Relaxed structures: amorphous Si54Al46 oxynitride with 54% N

A learned potential made each cell by melting and quenching, and DFT then relaxed it at 0 K.

A cell of the glass, with its volume free (Al19N31O26Si22), relaxed in r2SCAN+rVV10:
98
Lattice="10.3711 0 0 0 10.3711 0 0 0 10.3711" pbc="T T T"
Al 0.772 9.97 0.032
Si 4.256 6.273 0.178
O 9.179 5.815 0.317
N 5.849 5.706 0.45
Al 3.636 0.66 0.493
N 7.35 8.142 0.592
N 2.543 9.481 0.742
O 0.819 5.361 1.387
Si 5.049 2.797 1.469
N 3.285 6.75 1.491
O 0.587 2.553 1.602
N 6.691 3.441 1.562
N 4.621 1.232 1.911
Al 2.551 5.149 1.898
O 0.075 0.027 1.972
Si 2.983 8.341 1.994
Al 9.575 5.918 2.092
Si 7.717 7.833 2.176
N 4.3 4.145 2.365
Al 6.126 5.101 2.371
O 4.54 8.665 2.442
N 7.703 6.152 2.5
O 9.486 7.779 2.463
Si 10.184 1.555 2.632
O 8.65 1.937 2.798
O 1.817 8.435 3.143
Al 0.207 9.032 3.07
Al 7.219 2.767 3.244
N 6.978 8.672 3.513
Si 4.563 1.179 3.636
N 2.095 4.594 3.579
O 9.739 4.876 3.721
Si 3.545 3.765 3.887
Si 5.224 8.677 3.908
N 3.225 2.123 4.136
N 5.972 1.886 4.178
N 6.676 4.538 4.212
Al 8.112 5.612 4.229
N 0.302 1.417 4.316
O 9.455 9.502 4.512
N 4.416 10.068 4.514
Si 0.84 4.769 4.611
Si 8.037 8.607 4.854
O 4.863 7.526 4.977
Al 1.813 1.885 5.192
O 0.764 6.206 5.316
Si 9.558 0.659 5.351
N 4.197 4.36 5.403
N 8.428 7.005 5.378
O 8.135 1.243 5.663
Si 5.877 4.603 5.748
Al 6.481 1.746 5.903
N 1.399 3.662 6.064
Si 3.901 10.211 6.106
O 7.375 9.138 6.182
O 2.379 0.538 6.269
Si 9.881 6.637 6.276
Si 3.013 4.268 6.607
N 6.665 3.431 6.709
O 5.961 6.051 6.675
Al 4.513 7.345 6.758
O 3.355 8.815 6.821
O 10.219 0.392 6.855
O 5.212 0.628 6.872
N 0.159 8.047 6.944
N 9.314 5.094 7.009
Al 7.165 7.544 7.062
Al 1.269 9.514 7.053
O 2.966 5.829 7.23
Al 0.129 3.781 7.596
Si 7.975 4.031 7.635
O 5.691 8.335 7.734
O 9.04 2.694 7.764
O 3.396 3.29 7.836
Al 5.893 10.028 8.307
Al 9.152 0.995 8.403
N 8.209 7.474 8.595
Al 10.119 7.703 8.655
Si 2.562 6.145 8.846
O 1.648 9.465 8.759
N 7.641 10.343 8.876
N 7.452 4.586 9.136
N 0.962 6.469 9.19
N 3.787 7.272 9.194
N 0.557 3.812 9.417
Al 3.218 8.976 9.382
O 4.502 10.218 9.44
Si 3.507 3.296 9.484
N 0.011 1.104 9.719
Si 8.113 8.911 9.675
N 3.176 4.935 9.961
Al 7.55 6.363 9.977
O 9.794 8.852 9.995
N 5.068 2.986 10.092
N 2.591 2.092 10.232
Si 0.298 5.281 10.173
Si 0.886 2.373 10.319
Si 6.383 4.068 10.283

A cell of the glass, with its volume free (Al19N31O26Si22), relaxed in r2SCAN+rVV10:
98
Lattice="10.4489 0 0 0 10.4489 0 0 0 10.4489" pbc="T T T"
N 9.443 2.701 0.065
O 6.765 3.009 0.101
N 1.997 3.449 0.066
Si 0.292 3.843 0.172
O 8.2 7.479 0.462
O 5.805 9.096 0.67
Si 1.863 9.481 0.909
Al 2.901 1.789 0.984
N 3.16 8.34 1.003
Si 9.594 9.805 1.024
N 0.387 8.661 1.305
O 2.728 5.722 1.351
N 5.613 5.159 1.464
O 10.104 0.718 1.616
O 8.043 9.656 1.566
Al 6.804 3.76 1.742
N 0.349 4.004 1.944
Al 2.166 4.121 1.894
Si 8.225 6.697 1.939
N 2.162 0.333 2.034
Al 9.873 2.352 2.009
N 8.147 5.01 2.023
Si 2.987 7.136 2.206
Al 6.508 9.174 2.332
N 3.318 2.892 2.466
O 6.832 7.402 2.599
Si 5.708 6.131 2.837
N 9.552 6.934 2.927
Si 0.296 8.098 2.945
O 8.476 2.419 2.996
N 6.027 2.641 3.028
Al 9.73 5.06 2.997
O 4.372 7.031 3.027
N 1.837 7.467 3.419
Si 1.183 0.378 3.486
Si 4.46 2.428 3.534
O 0.493 1.915 3.622
O 0.143 9.551 3.729
O 5.785 9.902 3.651
Si 7.306 2.282 4.034
N 5.949 5.517 4.377
N 10.066 4.432 4.675
O 1.852 0.336 5.031
N 4.4 1.686 5.001
Si 0.227 2.872 4.993
Al 5.627 0.282 5.15
O 7.285 1.098 5.203
Si 1.88 7.178 5.18
O 7.544 3.391 5.298
O 0.247 6.983 5.402
O 1.737 3.034 5.628
Si 6.986 4.915 5.571
N 2.916 5.866 5.587
Al 4.716 6.013 5.706
Si 9.874 5.634 5.931
O 9.784 1.974 5.965
Al 3.067 1.93 6.222
N 8.175 5.875 6.334
N 2.397 8.378 6.311
Al 8.171 2.114 6.501
Si 1.781 9.954 6.483
Al 2.109 4.564 6.584
O 5.721 10 6.7
N 5.787 4.803 6.814
N 5.153 7.275 7.042
O 3.428 3.482 7.226
N 0.453 5.094 7.177
O 0.339 9.874 7.305
N 2.776 0.573 7.389
Al 6.776 6.312 7.657
Al 3.306 7.449 7.673
Si 5.562 8.792 7.698
Si 4.935 3.763 7.871
O 5.652 2.326 8.015
O 8.308 2.459 8.21
Si 0.697 6.089 8.547
O 6.927 8.387 8.564
N 2.398 6.191 8.712
N 10.226 7.55 8.716
N 4.166 9.02 8.817
Si 0.195 9.217 8.812
Si 3.143 0.096 8.966
N 7.32 5.486 9.302
N 4.674 4.449 9.399
Al 8.692 1.268 9.548
Al 8.158 3.773 9.551
O 7.03 0.557 9.729
Al 5.688 1.741 9.69
Al 8.95 6.534 9.654
N 1.666 9.86 9.67
N 9.317 9.938 9.741
N 10.219 5.211 9.78
Al 2.996 4.954 9.927
N 3.977 1.084 10.105
O 5.053 6.914 10.066
Al 7.417 9.259 10.102
Si 5.755 5.447 10.244
Si 4.496 8.377 10.412

A cell of the glass, with its volume free (Al18N30O26Si22), relaxed in r2SCAN+rVV10:
96
Lattice="10.2314 0 0 0 10.2314 0 0 0 10.2314" pbc="T T T"
Al 4.348 9.408 0.343
N 9.157 9.674 0.312
Al 7.404 0.378 0.366
O 4.171 4.519 0.61
O 2.98 0.066 0.941
O 1.201 4.278 0.888
O 5.018 7.911 0.936
O 9.229 3.085 1.046
Si 2.56 5.271 0.969
Si 6.228 6.844 1.022
N 7.861 7.422 1.059
N 6.58 3.197 1.414
N 0.573 7.441 1.503
Si 5.414 4.229 2.059
Si 9.24 7.156 2.104
Si 9.429 9.938 2.096
N 7.841 0.584 2.253
Al 7.995 2.467 2.276
Si 2.241 0.133 2.354
Al 10.123 4.062 2.406
N 6.161 5.753 2.369
N 0.614 0.615 2.453
N 2.747 5.768 2.527
N 9.109 5.598 2.739
Al 1.8 7.251 2.89
O 2.618 8.808 2.938
N 9.244 8.57 3.11
O 5.66 9.339 3.136
N 4.301 3.554 3.185
N 3.303 0.843 3.55
O 1.306 3.395 3.456
Si 7.569 5.706 3.523
Si 6.814 0.101 3.64
Si 4.464 1.992 3.677
N 9.06 2.833 3.652
Al 2.722 4.447 3.747
Al 4.074 9.341 3.849
Al 0.397 1.872 3.862
N 5.914 1.424 4.341
O 1.427 6.902 4.534
N 7.619 7.083 4.631
N 7.252 4.537 4.714
Si 8.644 8.423 4.701
O 7.749 9.814 4.881
Si 8.437 3.406 5.157
O 0.21 0.967 5.291
O 3.971 8.56 5.333
O 2.615 4.579 5.587
N 4.852 5.837 5.69
Al 6.735 5.962 5.793
N 10.017 8.569 5.88
Si 6.08 1.907 6.019
O 9.742 3.803 5.998
Si 0.919 7.275 5.981
O 4.83 3.014 6.077
N 7.662 2.391 6.279
Si 4.231 7.325 6.3
Si 4.124 4.469 6.365
Si 0.248 10.128 6.439
Al 1.08 4.038 6.551
O 0.192 6.009 6.638
O 1.92 2.551 6.774
N 2.425 7.392 7.133
N 1.744 10.218 7.337
N 6.022 0.802 7.37
O 7.593 5.985 7.409
N 5.445 7.735 7.368
O 9.38 0.224 7.691
Al 7.919 1.264 7.658
N 3.895 4.8 8.039
Si 2.078 1.638 8.066
Al 9.364 5.617 8.059
Si 2.431 8.891 8.119
O 1.03 4.583 8.329
Al 2.38 5.786 8.306
Si 6.591 6.971 8.336
Al 5.75 9.383 8.251
O 3.549 1.766 8.681
N 7.325 8.43 8.804
O 3.861 9.139 8.814
Al 5.225 1.643 8.908
O 5.912 3.34 9.083
O 8.89 4.217 9.089
N 9.734 7.042 9.227
Al 0.137 0.186 9.301
N 0.868 1.82 9.257
Si 4.986 4.693 9.318
O 7.9 1.676 9.415
O 1.325 8.852 9.404
N 6.078 5.968 9.672
Al 0.237 3.451 9.772
Si 8.549 8.11 9.883
N 5.715 0.223 9.997
Al 7.61 3.377 10.028
N 2.364 6.437 9.97
Si 0.925 7.338 10.122

A cell of the glass, with its volume free (Al19N31O26Si22), relaxed in r2SCAN+rVV10:
98
Lattice="10.305 0 0 0 10.305 0 0 0 10.305" pbc="T T T"
Al 7.916 3.946 0.02
Si 0.159 7.589 0.001
O 1.186 8.889 0.134
N 6.107 7.898 0.263
Si 3.912 0.559 0.478
Al 8.538 0.593 0.521
O 0.06 0.902 0.512
Si 1.745 4.874 0.538
N 4.245 2.237 0.805
O 8.404 2.365 0.852
Al 7.708 6.772 0.902
N 9.237 7.72 1.117
Al 10.086 2.449 1.384
O 3 5.379 1.397
N 0.783 3.911 1.533
O 7.716 4.955 1.469
Al 5.123 8.344 1.734
N 3.924 9.729 1.672
O 8.285 10.231 2.103
Al 4.518 2.881 2.492
Al 9.598 8.704 2.621
O 6.833 6.844 2.68
O 4.225 7.265 2.676
Si 3.778 5.762 2.754
Al 6.725 5.048 2.919
N 4.967 4.564 3.002
O 0.937 7.859 3.003
Si 4.608 0.129 3.139
N 5.562 1.537 3.16
O 10.149 2.397 3.243
Al 7.129 0.586 3.301
Si 0.916 3.844 3.256
N 5.985 9.286 3.264
O 0.237 10.14 3.367
Al 1.857 9.295 3.596
N 2.454 3.145 3.74
N 3.116 0.304 3.931
Si 6.876 7.98 3.86
O 8.543 8.186 4.007
O 2.778 5.754 4.07
N 0.234 5.102 4.155
Si 9.958 1.083 4.325
Al 1.212 6.715 4.37
O 7.463 4.779 4.487
N 8.306 0.924 4.712
Si 2.544 1.694 4.679
O 2.166 8.344 5.044
Al 3.441 4.254 5.07
Al 9.105 4.837 5.228
N 0.971 1.24 5.424
N 6.635 7.494 5.455
O 3.762 2.351 5.642
O 4.754 5.267 5.822
Al 8.601 7.671 5.842
Al 6.551 5.486 5.943
O 0.126 7.304 5.889
N 5.936 0.054 6.271
Si 7.665 0.424 6.252
O 9.625 3.503 6.269
O 4.342 8.041 6.251
O 2.431 4.731 6.519
Si 5.84 8.639 6.505
Si 2.867 8.681 6.495
N 8.315 5.934 6.642
N 8.507 9.285 6.7
Al 4.442 1.14 6.805
N 2.905 0.019 6.951
O 6.623 3.911 7.031
Si 1.362 0.857 7.091
Al 0.903 3.945 7.144
Al 3.643 6.058 7.094
O 7.943 1.506 7.403
Si 0.722 7.072 7.438
Al 8.309 3.154 7.476
N 2.346 7.406 7.516
N 1.568 2.386 7.781
O 0.337 5.52 7.786
N 6.097 8.29 8.141
Si 9.196 9.333 8.23
N 0.355 10.285 8.226
N 4.402 2.543 8.306
Si 5.532 4.034 8.288
Si 8.857 5.653 8.292
N 4.967 5.674 8.418
N 9.875 7.699 8.601
N 9.035 4.031 8.882
Si 2.716 2.511 8.996
Si 6.084 6.839 9.066
N 7.606 6.141 9.399
Si 6.454 9.316 9.476
N 8.087 9.837 9.451
N 6.35 3.415 9.639
O 2.35 3.986 9.614
Si 1.094 0.07 9.786
N 5.452 0.384 9.826
N 2.545 0.923 9.8
Si 5.355 2.122 9.819
O 1.012 6.207 10.289

A cell of the glass, with its volume free (Al20N32O28Si23), relaxed in r2SCAN+rVV10:
103
Lattice="10.5175 0 0 0 10.5175 0 0 0 10.5175" pbc="T T T"
O 5.359 0.02 0.014
Si 5.212 4.304 0.125
O 8.455 3.912 0.189
N 2.141 9.457 0.193
N 1.654 1.787 0.408
Si 1.001 0.254 0.587
N 2.23 6.428 0.773
Al 9.325 7.102 0.914
N 5.126 7.474 1.111
Si 1.649 8.035 1.108
O 0.068 8.231 1.151
Al 5.097 9.402 1.308
N 8.355 0.622 1.55
Al 0.997 4.928 1.575
N 4.59 4.619 1.652
N 9.836 5.541 1.661
Si 8.625 4.429 1.767
Al 3.729 6.429 2.023
Al 1.809 2.071 2.214
Al 6.554 6.907 2.249
O 7.07 5.058 2.334
N 8.194 7.776 2.254
O 4.014 10.432 2.332
N 1.034 0.3 2.357
N 6.145 2.352 2.402
Si 7.802 1.891 2.543
Al 8.041 9.685 2.625
O 6.296 9.776 2.607
N 2.342 8.087 2.704
N 8.884 3.15 2.796
Si 5.645 3.93 2.811
N 1.255 3.685 2.971
Al 2.516 9.845 2.959
Al 5.434 0.728 3.238
O 2.749 5.834 3.51
O 3.019 2.032 3.615
Si 9.201 7.733 3.68
O 5.771 7.155 3.762
Al 0.219 0.101 4.009
O 7.592 1.084 4.01
Al 10.25 3.182 4.046
Si 1.787 7.125 4.046
N 9.324 9.406 4.034
Al 2.861 4.072 4.129
N 0.075 6.814 4.068
N 4.797 4.173 4.256
N 2.033 10.177 4.757
Si 3.266 0.999 4.892
N 10.086 1.539 4.894
N 4.882 0.581 4.966
N 8.184 7.271 5.127
Si 6.348 7.383 5.258
Si 8.506 1.275 5.391
O 7.224 4.568 5.419
Al 9.547 5.983 5.37
O 9.788 4.203 5.513
Si 5.558 4.735 5.632
N 2.247 7.547 5.673
N 2.322 4.364 5.901
O 6.114 8.764 6.001
Al 8.812 8.971 5.958
O 5.469 6.293 6.103
Si 1.803 9.157 6.178
O 7.905 10.478 6.219
N 2.738 1.681 6.282
Al 5.931 10.455 6.332
O 7.911 2.314 6.457
O 0.127 8.959 6.479
Al 1.853 5.987 6.648
Si 2.034 3.064 6.944
Si 7.293 3.724 6.856
N 10.436 6.032 6.995
N 5.614 3.807 7.087
Si 9.995 4.36 7.25
Si 3.42 0.953 7.681
O 8.64 8.336 7.723
N 2.538 9.913 7.674
N 0.549 3.207 7.846
Al 10.287 7.651 7.827
N 5.145 0.754 7.911
N 8.39 4.399 7.991
O 2.106 5.783 8.318
Al 4.452 3.609 8.403
N 2.967 2.552 8.458
O 6.3 7.677 8.83
O 1.002 8.068 8.886
Si 7.821 7.974 9.107
Si 2.394 8.871 9.08
O 3.62 7.852 9.186
Si 5.867 1.074 9.454
O 7.518 1.105 9.457
Al 1.421 2.813 9.495
Si 8.072 5.03 9.564
N 4.143 5.107 9.571
N 8.695 6.632 9.748
Al 5.01 6.987 9.741
O 5.388 2.778 9.846
Si 2.488 5.548 9.815
O 6.487 5.193 10.044
O 10.149 0.232 10.144
O 8.075 9.182 10.18
Si 8.535 0.235 10.441
O 1.48 4.342 10.395

A cell of the glass, with its volume free (Al19N31O26Si22), relaxed in r2SCAN+rVV10:
98
Lattice="10.562 0 0 0 10.562 0 0 0 10.562" pbc="T T T"
N 8.413 9.12 0.044
O 2.116 1.731 0.113
N 2.045 8.93 0.056
Si 0.536 1.972 0.227
Al 10.174 9.779 0.201
Al 0.93 7.512 0.346
Al 3.501 2.452 0.845
Si 5.617 7.47 0.793
Si 0.047 4.836 0.926
N 1.386 5.85 0.88
N 5.215 9.242 0.904
Al 7.045 10.055 0.971
N 4.075 6.799 1.14
Al 3.469 8.584 1.113
N 10.277 0.795 1.169
O 0.412 3.304 1.186
N 6.789 3.716 1.328
N 7.09 6.889 1.45
O 10.313 8.222 1.463
O 3.327 3.992 1.561
Al 8.534 8.088 1.567
Si 2.929 5.568 1.739
Al 7.468 5.256 1.948
O 6.728 0.872 2.093
O 9.401 5.009 2.213
O 3.392 1.192 2.439
Si 6.983 2.438 2.434
O 7.703 9.284 2.554
Si 9.881 1.133 2.792
O 2.971 8.965 2.802
N 8.637 2.391 3.017
N 2.623 5.816 3.376
Al 2.18 1.912 3.511
Si 3.532 10.39 3.503
O 0.435 2.148 3.581
Si 9.08 3.969 3.562
O 10.092 10.353 3.642
O 5.938 2.698 3.679
O 7.549 4.71 3.719
Al 6.875 10.273 3.72
Al 2.769 7.509 3.907
N 5.065 10.097 4.074
N 2.258 0.282 4.58
Si 6.265 3.972 4.67
Al 3.045 4.747 4.828
Al 0.629 9.663 4.842
N 2.236 3.084 4.922
O 1.439 8.054 4.938
N 9.995 4.155 4.963
N 4.966 4.92 4.957
O 6.579 8.214 5.125
Si 0.522 2.902 5.234
N 7.678 0.252 5.255
N 4.031 7.692 5.322
Si 5.13 8.964 5.336
O 8.231 6.339 5.778
O 7.134 3.346 5.87
Al 2.353 1.503 6.024
Si 4.567 6.135 6.1
Al 7.333 1.693 6.248
N 10.131 9.495 6.317
Al 9.367 5.195 6.367
N 2.949 5.698 6.448
Al 2.393 7.445 6.435
Si 7.229 7.407 6.408
Si 8.542 9.986 6.486
N 0.591 1.807 6.568
O 3.831 1.56 6.778
O 5.056 9.683 6.782
N 5.897 6.496 7.17
O 10.31 6.289 7.424
N 7.796 8.7 7.411
Si 4.61 0.443 7.58
N 8.617 0.892 7.645
O 6.105 1.345 7.598
O 9.044 4.047 7.639
N 2.008 8.528 7.766
Al 0.187 8.648 7.823
Si 10.374 1.135 8.014
Si 7.321 1.217 8.784
Si 6.356 6.107 8.758
O 7.98 6.367 8.763
Si 9.607 6.204 8.899
N 0.443 10.298 8.945
N 3.718 10.495 8.944
Si 2.232 9.607 9.04
Si 9.136 3.5 9.141
Al 7.314 8.858 9.167
N 10.357 2.321 9.28
O 10.374 7.566 9.442
N 7.613 2.719 9.505
O 5.863 4.776 9.531
O 5.992 7.498 9.647
N 6.624 10.554 9.668
N 9.668 4.923 10.048
Al 4.919 0.255 10.263
Si 6.204 3.327 10.342
N 5.011 2.122 10.504
